Relaxed structures: I4/mmm Sr3Ti2O7(001) on P-4m2 InGaP2(100) [zincblende (110)]

3 cells of Sr3Ti2O7(001) on 2 of InGaP2(100), with [010] along [010]; the film is strained by +2.3% and −2.3% in the plane and +0.2% along its normal. The learned potential PET-MAD placed the film on the substrate, for up to three pairs of terminations. DFT then relaxed up to 6 Å on each side of the interface, with the rest of the substrate held and the rest of the film rigid, and the same atoms of each slab alone.

The interface (12 Ga, 12 In, 42 O, 24 P, 18 Sr and 12 Ti atoms), relaxed in r2SCAN+rVV10:
120
Lattice="3.9847 0 0 0 11.4185 0 0 0 56" pbc="T T F"
P 3.98 1.449 6.591
P 3.98 7.159 6.591
Ga 1.989 2.497 7.286
Ga 1.989 8.206 7.286
In 0.002 0.016 8.729
In 0.002 5.725 8.729
P 1.992 4.179 8.903
P 1.992 9.888 8.903
P 0.002 1.523 10.812
P 0.002 7.232 10.812
Ga 1.995 2.837 10.877
Ga 1.995 8.547 10.877
In 0 0 12.835
P 1.992 4.161 12.835
In 0 5.709 12.835
P 1.992 9.87 12.835
P 0 1.548 14.828
Ga 1.992 2.855 14.828
P 0 7.257 14.828
Ga 1.992 8.564 14.828
In 0 0 16.82
P 1.992 4.161 16.82
In 0 5.709 16.82
P 1.992 9.87 16.82
P 0 1.548 18.812
Ga 1.992 2.855 18.812
P 0 7.257 18.812
Ga 1.992 8.564 18.812
In 0 0 20.805
P 1.992 4.161 20.805
In 0 5.709 20.805
P 1.992 9.87 20.805
P 0 1.548 22.797
Ga 1.992 2.855 22.797
P 0 7.257 22.797
Ga 1.992 8.564 22.797
P 1.992 4.221 24.723
In 3.984 11.38 24.749
P 1.992 9.826 24.798
In 3.984 5.776 24.877
P 3.984 1.607 26.691
Ga 1.992 2.918 26.671
Ga 1.991 8.529 26.813
P 3.984 7.222 26.994
In 0 11.167 28.307
P 1.99 3.991 28.692
P 1.992 9.794 28.842
In 3.982 5.471 28.961
O 0.003 5.91 31.081
O 0.006 1.7 31.478
Sr 1.967 7.666 31.48
O 0.011 9.6 31.527
Sr 1.99 3.712 31.592
Sr 1.979 11.372 31.608
O 0.029 3.82 33.205
Ti 3.973 1.853 33.33
O 2.023 5.699 33.262
O 0.044 7.578 33.339
O 2.007 1.893 33.416
Ti 3.926 5.71 33.384
O 2.012 9.49 33.433
Ti 3.956 9.504 33.351
O 0.027 11.401 33.56
Sr 1.976 3.732 35.338
O 3.984 5.662 35.262
Sr 1.971 7.657 35.333
O 0.003 1.986 35.362
O 0.005 9.43 35.39
Sr 1.988 11.396 35.352
O 1.989 1.887 37.29
Ti 3.981 1.887 37.32
O 3.981 3.79 37.291
O 1.989 5.693 37.29
Ti 3.981 5.693 37.32
O 3.981 7.596 37.291
O 1.989 9.499 37.29
Ti 3.981 9.499 37.32
O 3.981 11.402 37.291
Sr 1.989 3.79 39.094
Sr 1.989 7.596 39.094
Sr 1.989 11.402 39.094
O 3.981 1.887 39.279
O 3.981 5.693 39.279
O 3.981 9.499 39.279
O 1.989 3.79 41.576
O 1.989 7.596 41.576
O 1.989 11.402 41.576
Sr 3.981 1.887 41.761
Sr 3.981 5.693 41.761
Sr 3.981 9.499 41.761
Ti 1.989 3.79 43.535
Ti 1.989 7.596 43.535
Ti 1.989 11.402 43.535
O 1.988 1.887 43.563
O 3.981 3.79 43.565
O 1.988 5.693 43.563
O 3.981 7.596 43.565
O 1.988 9.499 43.563
O 3.981 11.402 43.565
Sr 0.002 1.887 45.49
O 1.986 3.791 45.504
Sr 0.002 5.693 45.49
O 1.986 7.597 45.504
Sr 0.002 9.499 45.49
O 1.986 11.403 45.504
O 1.978 1.886 47.463
Ti 2.007 3.792 47.511
O 3.972 3.791 47.476
O 1.978 5.692 47.463
Ti 2.007 7.599 47.511
O 3.972 7.597 47.476
O 1.978 9.498 47.463
Ti 2.007 11.405 47.511
O 3.972 11.403 47.476
Sr 0.01 1.89 49.218
Sr 0.01 5.696 49.218
Sr 0.01 9.502 49.218
O 1.981 3.788 49.419
O 1.981 7.594 49.419
O 1.981 11.4 49.419

The strained slab of I4/mmm Sr3Ti2O7(001) alone (42 O, 18 Sr and 12 Ti atoms), relaxed in r2SCAN+rVV10:
72
Lattice="3.9847 0 0 0 11.4185 0 0 0 32" pbc="T T F"
O 0.024 1.881 7.003
O 0.023 5.686 7.003
O 0.024 9.495 7.003
Sr 1.951 3.785 7.202
Sr 1.951 7.59 7.202
Sr 1.95 11.396 7.201
Ti 3.938 1.881 8.916
Ti 3.939 5.687 8.917
Ti 3.938 9.494 8.917
O 2.016 1.881 8.95
O 0.036 3.784 8.963
O 2.016 5.687 8.951
O 0.036 7.59 8.962
O 2.016 9.493 8.951
O 0.036 11.396 8.964
O 0.01 1.881 10.919
Sr 1.973 3.784 10.934
O 0.01 5.688 10.918
Sr 1.972 7.591 10.935
O 0.01 9.493 10.919
Sr 1.972 11.397 10.934
O 1.992 1.881 12.864
Ti 3.984 1.881 12.893
O 3.984 3.785 12.865
O 1.992 5.688 12.864
Ti 3.984 5.688 12.893
O 3.984 7.591 12.865
O 1.992 9.494 12.864
Ti 3.984 9.494 12.893
O 3.984 11.397 12.865
Sr 1.992 3.785 14.668
Sr 1.992 7.591 14.668
Sr 1.992 11.397 14.668
O 3.984 1.882 14.852
O 3.984 5.688 14.852
O 3.984 9.494 14.852
O 1.992 3.784 17.15
O 1.992 7.59 17.15
O 1.992 11.397 17.15
Sr 3.984 1.881 17.334
Sr 3.984 5.687 17.334
Sr 3.984 9.494 17.334
O 1.991 1.881 19.136
Ti 1.992 3.784 19.108
O 3.984 3.784 19.138
O 1.991 5.687 19.136
Ti 1.992 7.59 19.108
O 3.984 7.59 19.138
O 1.991 9.494 19.136
Ti 1.992 11.397 19.108
O 3.984 11.397 19.138
Sr 0.005 1.881 21.064
O 1.988 3.785 21.078
Sr 0.005 5.687 21.064
O 1.988 7.591 21.078
Sr 0.005 9.493 21.064
O 1.988 11.398 21.078
O 1.98 1.88 23.037
O 3.975 3.785 23.05
O 1.98 5.686 23.037
O 3.975 7.591 23.05
O 1.98 9.493 23.037
O 3.975 11.397 23.05
Ti 2.01 3.787 23.084
Ti 2.01 7.593 23.084
Ti 2.01 11.399 23.084
Sr 0.013 1.884 24.791
Sr 0.013 5.691 24.791
Sr 0.013 9.497 24.791
O 1.984 3.783 24.992
O 1.984 7.589 24.992
O 1.984 11.395 24.992

The interface (12 Ga, 12 In, 42 O, 24 P, 18 Sr and 12 Ti atoms), relaxed in r2SCAN+rVV10:
120
Lattice="3.9847 0 0 0 11.4185 0 0 0 56" pbc="T T F"
P 1.987 3.951 6.591
P 1.987 9.66 6.591
In 3.978 5.305 7.158
In 3.978 11.014 7.158
P 0.001 1.534 8.731
Ga 1.994 2.845 8.701
P 0.001 7.243 8.731
Ga 1.994 8.554 8.701
P 1.992 4.134 10.731
P 1.992 9.843 10.731
In 0.001 5.697 10.763
In 0.001 11.406 10.763
P 0 1.548 12.732
Ga 1.992 2.855 12.732
P 0 7.257 12.732
Ga 1.992 8.564 12.732
In 0 0 14.724
P 1.992 4.161 14.724
In 0 5.709 14.724
P 1.992 9.87 14.724
P 0 1.548 16.716
Ga 1.992 2.855 16.716
P 0 7.257 16.716
Ga 1.992 8.564 16.716
In 0 0 18.709
P 1.992 4.161 18.709
In 0 5.709 18.709
P 1.992 9.87 18.709
P 0 1.548 20.701
Ga 1.992 2.855 20.701
P 0 7.257 20.701
Ga 1.992 8.564 20.701
In 0 0 22.694
P 1.992 4.161 22.694
In 0 5.709 22.694
P 1.992 9.87 22.694
Ga 1.991 8.517 24.617
P 3.984 1.571 24.678
P 3.983 7.212 24.715
Ga 1.992 2.887 24.75
P 1.991 9.905 26.536
In 3.983 0.04 26.684
In 3.983 5.609 26.701
P 1.99 4.09 26.849
Ga 1.994 8.216 28.093
P 3.976 1.392 28.739
P 0.002 7.182 28.786
Ga 1.984 2.647 28.938
O 1.981 3.346 30.684
Sr 3.961 4.882 31.305
O 2.007 6.891 31.494
Sr 3.977 8.624 31.542
O 2.003 10.39 31.492
Sr 0.02 0.926 31.585
O 2.037 1.095 33.171
O 0.043 2.95 33.202
O 2.055 4.807 33.26
Ti 1.969 6.739 33.291
Ti 1.992 10.502 33.325
Ti 1.935 2.96 33.449
O 0.028 6.738 33.405
O 0.023 10.561 33.43
O 2.028 8.647 33.562
Sr 3.972 0.942 35.345
O 1.988 2.921 35.267
Sr 3.965 4.952 35.316
Sr 0.003 8.625 35.328
O 1.999 6.658 35.381
O 1.998 10.671 35.366
O 1.991 1.038 37.293
Ti 1.991 2.941 37.322
O 3.983 2.941 37.292
O 1.991 4.844 37.293
Ti 1.991 6.747 37.322
O 3.983 6.747 37.292
O 1.991 8.65 37.293
Ti 1.991 10.553 37.322
O 3.983 10.553 37.292
Sr 3.983 1.038 39.096
Sr 3.983 4.844 39.096
Sr 3.983 8.65 39.096
O 1.991 2.941 39.28
O 1.991 6.747 39.28
O 1.991 10.553 39.28
O 3.983 1.038 41.578
O 3.983 4.844 41.578
O 3.983 8.65 41.578
Sr 1.991 2.941 41.762
Sr 1.991 6.747 41.762
Sr 1.991 10.553 41.762
Ti 3.983 1.038 43.537
Ti 3.983 4.844 43.537
Ti 3.983 8.65 43.537
O 1.991 1.038 43.567
O 3.983 2.941 43.564
O 1.991 4.844 43.567
O 3.983 6.747 43.564
O 1.991 8.65 43.567
O 3.983 10.553 43.564
O 3.98 1.039 45.506
Sr 1.997 2.941 45.492
O 3.98 4.845 45.506
Sr 1.997 6.747 45.492
O 3.98 8.651 45.506
Sr 1.997 10.553 45.492
Ti 0.017 1.04 47.513
O 1.982 1.039 47.478
O 3.972 2.94 47.465
Ti 0.017 4.847 47.513
O 1.982 4.845 47.478
O 3.972 6.746 47.465
Ti 0.017 8.653 47.513
O 1.982 8.651 47.478
O 3.972 10.552 47.465
Sr 2.005 2.944 49.22
Sr 2.005 6.75 49.22
Sr 2.005 10.556 49.22
O 3.976 1.036 49.42
O 3.976 4.842 49.42
O 3.976 8.649 49.42
